Relaxed structures: amorphous In54Ga25Sn21 oxide

A learned potential made each cell by melting and quenching, and DFT then relaxed it at 0 K.

A cell of the glass, with its volume free (Ga9In21O61Sn8), relaxed in r2SCAN+rVV10:
99
Lattice="10.7475 0 0 0 10.7475 0 0 0 10.7475" pbc="T T T"
Sn 9.646 5.226 0.409
O 8.335 0.348 0.526
In 10.214 1.336 0.568
O 5.249 6.164 0.602
Sn 2.157 4.016 0.684
O 3.905 8.629 0.682
Ga 3.2 1.098 0.89
O 10.665 9.879 0.899
O 1.46 2.049 1.027
O 3.857 2.919 0.966
O 6.796 2.803 1.081
Sn 1.797 9.044 1.056
O 5.135 0.611 1.166
O 2.715 5.958 1.246
O 9.737 3.265 1.429
O 7.985 8.216 1.474
O 7.886 5.396 1.588
In 5.815 9.297 1.709
O 10.286 6.192 2.076
Sn 9.021 9.906 2.165
O 2.618 10.593 2.161
Sn 4.42 6.113 2.399
In 5.243 2.637 2.56
O 1.508 4.268 2.581
Ga 1.412 6.153 2.83
O 1.547 8.049 2.786
In 8.273 3.591 2.861
O 7.191 10.36 2.931
O 9.945 0.774 2.978
In 0.546 2.559 2.992
Sn 8.482 6.878 3.023
O 5.147 7.856 3.055
O 5.565 4.696 3.211
O 9.611 8.548 3.573
O 3.135 5.952 3.874
O 6.868 2.662 4.042
In 3.055 0.072 4.134
O 4.07 1.925 4.085
O 8.344 5.279 4.321
O 9.807 2.999 4.435
O 1.514 1.572 4.533
Ga 0.401 8.166 4.528
O 0.648 6.329 4.589
O 7.395 7.79 4.633
In 6.891 0.688 4.679
O 5.072 10.183 4.765
Sn 5.428 8.185 5.017
O 1.262 9.757 4.979
In 10.372 0.681 5.084
In 6.217 4.56 5.251
In 10.233 4.79 5.415
In 2.854 2.655 5.726
O 3.421 8.126 5.719
O 8.507 10.65 5.742
In 2.861 6.006 5.901
O 5.371 6.426 6.049
O 1.511 4.256 6.053
O 4.315 4.091 6.255
O 10.348 7.966 6.366
In 8.394 8.626 6.438
O 6.135 1.635 6.484
Ga 2.295 9.32 6.501
O 3.15 0.296 6.586
O 6.217 8.911 6.846
O 0.017 1.035 7.018
O 7.448 4.183 6.98
In 5.146 10.691 7.098
O 10.057 5.116 7.464
Ga 7.076 2.563 7.765
O 2.007 6.401 7.828
Ga 5.708 7.142 7.818
O 2.549 2.643 7.956
O 7.605 7.097 8.058
O 1.483 9.452 8.071
In 1.199 4.438 8.227
Ga 8.39 5.402 8.155
Ga 9.53 0.461 8.266
In 4.335 3.808 8.345
In 1.751 0.763 8.45
In 0.353 7.751 8.481
O 9.176 9.392 8.473
O 4.352 8.179 8.664
O 7.947 1.317 8.777
O 5.362 5.596 8.822
O 5.117 0.433 9.099
O 5.958 2.912 9.284
O 10.736 1.288 9.419
O 2.975 4.638 9.673
O 8.287 4.509 9.765
O 9.607 6.871 9.846
Ga 4.418 9.609 9.886
In 3.448 6.729 9.982
In 8.14 8.371 9.988
O 2.746 10.708 10.208
O 0.518 4.457 10.262
O 1.577 7.759 10.281
O 6.377 9.408 10.404
Sn 6.6 1.121 10.474
In 6.417 4.616 10.701

A cell of the glass, with its volume free (Ga10In20O61Sn8), relaxed in r2SCAN+rVV10:
99
Lattice="10.7869 0 0 0 10.7869 0 0 0 10.7869" pbc="T T T"
In 5.888 1.181 0.034
O 10.014 0.129 0.098
In 6.051 8.463 0.196
O 0.036 8.008 0.293
O 4.995 2.981 0.741
O 1.041 5.266 0.656
In 2.86 10.451 0.673
O 5.095 6.113 0.758
Ga 1.62 7.015 0.816
O 8.198 3.693 0.925
Sn 6.304 4.542 0.895
O 8.338 8.924 0.874
O 4.849 10.265 0.973
O 1.917 1.525 1.164
O 8.598 6.311 1.34
In 8.768 1.472 1.474
Ga 10.298 9.544 1.499
In 10.003 4.694 1.683
In 3.283 2.93 1.983
O 2.908 7.598 2.041
O 1.433 9.758 1.998
O 6.778 1.159 2.069
O 5.961 8.05 2.235
Ga 4.467 6.553 2.551
Sn 8.012 7.986 2.629
O 9.831 0.169 2.692
O 9.894 2.822 2.742
O 3.427 4.94 2.759
O 6.467 4.345 2.915
O 10.034 8.294 2.917
In 5.553 10.267 2.961
In 0.798 1.189 3.187
O 4.185 1.436 3.256
O 0.286 5.425 3.35
Ga 2.198 8.876 3.476
O 1.888 2.934 3.572
In 6.045 2.436 3.729
O 7.366 9.586 3.79
Ga 1.945 4.746 3.893
O 3.967 9.312 4.047
Ga 10.378 6.96 4.104
O 8.352 6.894 4.233
O 5.194 6.557 4.386
O 1.49 7.52 4.488
Ga 9.45 2.729 4.581
O 1.614 10.46 4.578
In 7.062 5.414 4.769
O 5.726 0.588 5
O 7.848 1.843 4.951
In 3.582 0.45 5.219
O 10.726 1.623 5.236
O 9.004 4.376 5.15
O 5.872 3.878 5.504
Sn 7.582 10.627 5.477
O 2.362 5.123 5.657
In 4.858 8.116 5.688
O 10.275 6.85 5.974
O 9.377 9.883 5.996
Sn 0.491 0.029 6.37
Sn 1.474 6.929 6.428
O 6.754 8.9 6.62
In 4.113 4.601 6.719
O 4.252 9.846 6.745
O 2.298 1.015 6.793
In 6.704 2.548 6.909
O 7.835 6.148 6.908
In 8.753 8.055 6.873
In 9.627 4.997 7.047
O 3.322 7.299 6.974
O 0.992 8.876 7.101
O 4.581 2.625 7.243
O 7.169 0.562 7.439
O 8.496 3.279 7.716
O 5.395 6.093 7.667
O 0.682 5.599 7.84
O 10.484 0.524 8.19
Ga 3.316 1.674 8.207
Sn 5.591 10.038 8.157
Ga 7.02 5.896 8.583
O 3.303 4.954 8.758
Sn 3.893 6.828 8.868
O 9.396 8.556 8.861
In 8.712 10.685 9.145
O 4.587 0.73 9.188
O 2.153 2.598 9.234
In 0.747 8.829 9.161
O 9.08 5.556 9.291
O 4.722 8.546 9.339
In 1.379 4.527 9.494
O 6.635 4.341 9.618
Sn 8.576 3.571 9.7
O 1.93 10.419 9.678
O 7.188 7.268 9.764
O 2.22 7.364 9.849
O 6.792 10.109 9.778
In 0.695 1.357 9.978
O 7.892 1.67 10.151
O 10.485 3.23 10.229
Ga 8.958 7.3 10.464

A cell of the glass, with its volume free (Ga9In21O61Sn8), relaxed in r2SCAN+rVV10:
99
Lattice="10.8279 0 0 0 10.8279 0 0 0 10.8279" pbc="T T T"
O 10.279 0.99 0.247
In 1.469 1.621 0.507
In 5.148 4.463 0.512
In 8.214 5.992 0.485
O 0.413 3.41 0.582
In 6.948 1.236 0.681
Sn 0.551 7.886 0.674
In 4.035 10.195 0.692
Ga 9.517 2.84 0.796
O 8.548 9.795 1.536
O 3.326 3.814 1.627
O 1.343 6.146 1.598
O 5.966 2.893 1.715
O 9.061 4.516 1.659
O 9.622 7.243 1.711
O 2.963 0.994 1.82
O 5.641 0.127 1.874
O 6.602 5.526 1.885
O 0.495 9.528 1.866
Ga 9.817 0.235 2.079
O 8.54 1.816 2.168
O 3.337 9.23 2.56
O 0.352 1.333 2.747
In 4.3 2.32 2.907
O 3.924 6.525 2.944
In 7.595 3.649 3.031
Sn 2.529 5.051 3.029
Ga 8.926 8.541 2.982
In 10.329 5.612 3.126
In 5.918 6.92 3.203
In 1.772 10.576 3.207
O 0.877 3.987 3.301
O 7.127 8.495 3.496
In 5.755 10.131 3.718
O 9.672 10.051 3.871
Sn 2.963 7.886 4.086
O 1.359 6.536 4.154
O 3.719 4.006 4.317
O 9.397 7.164 4.338
Sn 0.244 2.477 4.436
O 9.222 4.142 4.391
O 4.444 0.87 4.461
O 6.205 3.15 4.536
O 4.725 8.682 4.808
O 1.759 1.153 4.896
O 6.465 5.941 4.92
O 1.652 9.184 4.861
O 7.085 0.183 5.018
Ga 5.222 4.602 5.264
O 9.533 1.694 5.452
In 0.198 7.85 5.647
Sn 8.928 10.642 5.652
O 3.351 6.784 5.903
In 7.993 7.08 6.035
Sn 3.318 0.798 6.075
In 6.743 1.913 6.109
O 0.611 3.543 6.114
O 9.201 8.847 6.447
In 9.371 4.086 6.558
In 4.269 8.462 6.841
O 9.944 6.138 6.88
O 4.767 4.559 7.063
O 7.457 3.5 7.229
O 5.139 1.121 7.306
O 2.925 2.279 7.336
O 3.055 10.09 7.309
O 8.104 0.684 7.405
Ga 3.311 5.683 7.393
O 7.074 6.194 7.627
O 1.057 8.026 7.615
O 6.18 8.871 7.586
Sn 1.111 2.884 7.957
O 0.407 0.884 8.204
O 1.727 5.111 8.18
Ga 6.315 4.515 8.303
Ga 0.308 6.469 8.293
O 4.135 7.061 8.438
O 10.093 3.398 8.488
In 6.448 10.673 8.461
In 1.354 9.847 8.79
In 9.317 1.43 9.046
Sn 3.978 1.85 9.073
In 6.331 7.433 9.14
O 5.192 3.375 9.451
O 2.293 2.934 9.714
O 7.91 10.754 9.934
O 2.701 0.334 9.969
O 6.563 5.435 10.014
O 10.543 9.087 10.018
O 5.307 0.658 10.07
O 0.1 6.292 10.109
Ga 3.645 7.413 10.23
O 8.037 7.735 10.236
O 8.13 2.638 10.373
O 2.219 8.5 10.468
O 5.077 8.481 10.647
Ga 8.834 9.331 10.606
In 1.657 4.842 10.681
O 3.562 5.68 10.662

A cell of the glass, with its volume free (Ga10In20O61Sn8), relaxed in r2SCAN+rVV10:
99
Lattice="10.8615 0 0 0 10.8615 0 0 0 10.8615" pbc="T T T"
In 8.611 2.612 0.134
Ga 3.389 5.07 0.352
O 8.025 0.561 0.469
O 5.207 4.838 0.625
O 6.182 7.557 0.729
Ga 9.886 5.408 0.8
In 3.435 0.93 1.106
O 5.294 10.644 1.244
O 8.581 6.595 1.41
O 3.387 8.296 1.436
O 9.624 9.632 1.431
O 8.206 4.127 1.598
O 1.792 10.854 1.817
O 9.972 1.828 1.926
In 6.627 5.68 1.956
O 2.935 4.996 2.148
Sn 5.342 8.753 2.053
O 4.655 2.23 2.19
Sn 8.639 0.241 2.367
O 10.81 4.978 2.431
In 9.578 7.909 2.567
O 0.745 7.695 2.728
In 2.274 9.147 3.078
In 0.747 1.242 3.175
In 9.43 3.592 3.188
O 7.125 9.799 3.158
O 7.604 1.642 3.318
O 5.731 7.169 3.257
In 5.67 0.714 3.387
Sn 1.511 5.904 3.372
Sn 3.903 3.596 3.461
O 4.316 9.774 3.594
O 5.798 4.375 3.724
O 2.556 2.061 3.8
O 9.672 0.003 4.157
O 2.668 7.351 4.392
O 8.689 7.767 4.408
O 10.754 2.607 4.587
O 2.636 4.641 4.623
O 1.421 10.487 4.6
O 8.354 3.515 4.966
In 4.713 7.43 5.042
Ga 7.573 9.241 4.982
Ga 8.676 1.634 5.077
O 4.838 1.696 5.097
O 0.415 5.841 5.202
In 2.88 0.919 5.588
Sn 6.702 4.537 5.604
O 7.287 0.445 5.678
Sn 10.669 10.102 5.846
In 1.16 3.883 5.947
O 6.035 8.819 5.874
O 5.154 5.668 6.083
Ga 1.862 7.04 6.196
In 9.62 6.955 6.181
O 0.464 8.266 6.331
Ga 5.974 1.542 6.539
O 8.867 9.216 6.489
O 9.623 1 6.597
O 8.125 5.58 6.643
O 2.5 2.528 6.872
O 3.474 7.802 6.868
O 6.651 3.152 7.024
O 3.563 10.67 7.196
O 0.953 0.091 7.254
O 2.084 5.521 7.391
O 0.012 3.528 7.733
In 5.037 9.236 7.712
In 8.083 10.711 7.796
O 6.024 0.418 8.003
In 4.168 6.034 7.962
O 10.299 6.326 8.184
Sn 10.638 1.538 8.322
In 8.803 4.349 8.259
O 5.663 7.424 8.468
O 4.601 4.15 8.742
Sn 2.253 10.414 8.717
In 3.136 2.672 8.837
O 8.806 2.242 8.856
O 9.815 10.649 9.083
In 0.915 4.978 9.19
O 1.452 1.275 9.467
Ga 10.752 7.604 9.501
O 7.406 5.255 9.57
O 1.351 8.769 9.596
O 3.836 9.47 9.589
O 7.181 9.687 9.561
In 7.172 7.383 9.806
Ga 5.978 4.13 9.942
O 4.013 1.231 10.029
O 3.183 6.421 9.952
O 9.111 8.118 9.994
In 6.023 0.533 10.217
O 2.267 3.853 10.344
O 9.966 4.148 10.293
O 6.6 2.516 10.402
Ga 2.95 8.124 10.523
Ga 8.903 9.895 10.514
O 0.451 6.383 10.794

A cell of the glass, with its volume free (Ga10In20O61Sn8), relaxed in r2SCAN+rVV10:
99
Lattice="10.8073 0 0 0 10.8073 0 0 0 10.8073" pbc="T T T"
O 7.668 2.745 0.011
O 2.583 3.149 0.123
In 1.222 6.934 0.128
In 8.715 4.632 0.167
O 7.623 0.074 0.487
O 9.938 1.28 0.472
Sn 3.839 4.899 0.45
Ga 5.72 7.825 0.66
Ga 9.169 8.173 0.844
Ga 5.828 10.58 0.852
O 10.031 6.468 1.024
O 1.934 0.292 1.052
Ga 8.311 1.565 1.351
O 4.922 6.348 1.49
O 2.162 5.479 1.552
O 1.99 8.28 1.617
In 3.595 1.562 1.658
In 1.055 3.669 1.657
O 7.487 7.826 1.668
O 4.566 3.638 1.936
O 5.16 9.176 1.877
O 8.098 4.966 2.139
O 9.951 9.179 2.18
Sn 1.141 9.861 2.541
O 5.524 0.945 2.565
Ga 9.739 5.731 2.832
In 6.422 5.92 2.924
O 2.302 2.714 2.995
O 8.143 1.826 3.13
In 2.509 6.967 3.141
O 10.438 3.911 3.216
O 3.06 10.755 3.362
O 0.468 0.678 3.545
In 8.099 8.695 3.549
O 0.578 6.315 3.64
Ga 4.005 3.828 3.688
In 4.805 9.548 3.927
Ga 6.598 1.216 4.019
In 9.88 2.055 4.174
O 9.03 6.711 4.243
O 4.171 7.551 4.172
O 2.924 5.182 4.381
O 1.595 8.761 4.414
O 5.5 4.8 4.484
O 6.632 7.326 4.512
O 6.85 10.213 4.494
Sn 2.171 1.32 4.552
O 3.866 2.376 4.902
In 0.992 4.623 4.905
O 9.466 9.386 4.936
In 10.714 7.707 5.269
O 0.731 2.626 5.473
O 6.498 2.122 5.615
Sn 4.553 6.248 5.704
O 4.292 9.988 5.936
O 9.104 1.247 5.978
In 7.841 6.294 5.96
O 1.771 0.337 6.244
O 8.776 4.356 6.256
O 0.471 5.889 6.421
Sn 2.501 9.224 6.423
In 8.264 10.01 6.443
In 4.737 2.964 6.669
O 3.151 7.318 6.737
O 3.796 4.778 6.937
Sn 7.921 2.63 6.988
O 0.683 8.683 7.022
O 6.104 6.31 7.109
O 8.917 7.714 7.146
In 0.19 1.286 7.198
O 6.678 9.315 7.56
O 6.417 3.637 7.85
In 2.218 5.837 7.94
In 10.074 4.874 7.956
In 4.973 10.428 7.97
O 1.186 3.957 8.142
O 4.471 1.6 8.166
O 9.663 10.443 8.189
O 9.544 2.552 8.316
O 7.269 1.137 8.43
O 3.096 9.642 8.415
Sn 10.272 8.357 8.552
Ga 6.368 5.35 8.752
O 0.248 6.504 9.016
O 1.055 1.251 9.093
O 8.298 5.22 9.062
Ga 7.01 8.385 9.1
Sn 8.912 0.954 9.608
In 5.817 2.362 9.666
Ga 1.198 2.98 9.679
O 2.929 6.153 9.905
O 6.342 6.86 9.888
O 8.711 8.488 9.886
O 5.256 4.355 9.97
In 2.009 10.416 9.957
O 5.717 9.302 10.147
O 0.584 8.886 10.15
O 4.707 0.979 10.799
O 10.721 3.919 10.761
